Relaxed point defects in MnTa3Fe8 (P3m1)

Each is one defect in a periodic cell, named by the atoms that it adds and removes. Nearby atoms may have rearranged, and its site needn't be the most stable one. Unless it was free, the lattice is the bulk crystal's, which may come from another functional.

One Fe vacancy (Fe63Mn8Ta24, net moment 156.6 μB), relaxed in r2SCAN:
95
Lattice="4.8289 8.3639 0 4.8289 -8.3639 0 0 0 -15.7272" pbc="T T T"
Fe 2.417 -4.18 -15.723
Fe 7.241 -4.18 -15.723
Fe 4.829 -0.003 -15.723
Fe 0 0 -15.625
Mn 4.829 2.788 -15.262
Mn 4.829 -5.582 -15.242
Mn 2.41 -1.391 -15.242
Mn 7.248 -1.391 -15.242
Fe 3.63 -3.48 -13.757
Fe 6.028 -3.48 -13.757
Fe 4.829 -1.403 -13.757
Fe 3.597 0.699 -13.764
Fe 6.061 0.699 -13.764
Fe 2.403 2.765 -13.764
Fe 7.255 2.765 -13.764
Fe 3.636 4.9 -13.764
Fe 6.022 4.9 -13.764
Fe 1.196 0.691 -13.616
Fe 8.462 0.691 -13.616
Fe 4.829 6.983 -13.616
Ta 4.829 2.788 -12.394
Ta 4.829 -5.542 -12.347
Ta 2.444 -1.411 -12.347
Ta 7.214 -1.411 -12.347
Fe 4.829 0.003 -11.774
Fe 2.417 4.18 -11.774
Fe 7.241 4.18 -11.774
Ta 4.829 -2.788 -11.289
Ta 2.446 1.412 -11.312
Ta 7.212 1.412 -11.312
Ta 4.829 5.539 -11.312
Fe 4.829 -6.971 -9.981
Fe 1.206 -0.696 -9.981
Fe 8.452 -0.696 -9.981
Fe 3.648 -4.909 -9.829
Fe 6.01 -4.909 -9.829
Fe 2.402 -2.75 -9.829
Fe 7.256 -2.75 -9.829
Fe 3.583 -0.705 -9.829
Fe 6.075 -0.705 -9.829
Fe 4.829 1.418 -9.83
Fe 3.643 3.473 -9.83
Fe 6.015 3.473 -9.83
Ta 4.829 -2.788 -8.284
Ta 2.411 1.392 -8.297
Ta 7.247 1.392 -8.297
Ta 4.829 5.58 -8.297
Fe 0 0 -7.951
Fe 2.416 -4.181 -7.862
Fe 7.242 -4.181 -7.862
Fe 4.829 -0.002 -7.862
Mn 4.829 -5.581 -7.401
Mn 2.41 -1.392 -7.401
Mn 7.247 -1.392 -7.401
Mn 4.829 2.788 -7.404
Fe 3.633 -3.478 -5.9
Fe 6.025 -3.478 -5.9
Fe 4.829 -1.407 -5.9
Fe 1.214 0.701 -5.928
Fe 3.608 0.703 -5.9
Fe 6.05 0.703 -5.9
Fe 8.444 0.701 -5.928
Fe 2.413 2.773 -5.9
Fe 7.245 2.773 -5.9
Fe 3.634 4.888 -5.9
Fe 6.024 4.888 -5.9
Fe 4.829 6.962 -5.928
Ta 4.829 -5.582 -4.503
Ta 2.409 -1.391 -4.503
Ta 7.249 -1.391 -4.503
Ta 4.829 2.788 -4.497
Fe 2.415 -4.182 -3.911
Fe 0 0 -3.913
Fe 4.829 0 -3.911
Fe 2.414 4.182 -3.911
Ta 4.829 -2.788 -3.446
Ta 2.41 1.392 -3.44
Ta 7.247 1.392 -3.44
Ta 4.829 5.581 -3.44
Fe 3.646 -4.897 -1.962
Fe 6.012 -4.897 -1.962
Fe 2.411 -2.758 -1.962
Fe 7.247 -2.758 -1.962
Fe 3.594 -0.709 -1.962
Fe 6.064 -0.709 -1.962
Fe 4.829 1.423 -1.959
Fe 3.647 3.471 -1.959
Fe 6.011 3.471 -1.959
Fe 4.829 -6.947 -1.935
Fe 1.227 -0.708 -1.935
Fe 8.431 -0.708 -1.935
Ta 4.829 -2.788 -0.414
Ta 2.408 1.39 -0.407
Ta 7.25 1.39 -0.407
Ta 4.829 5.584 -0.407
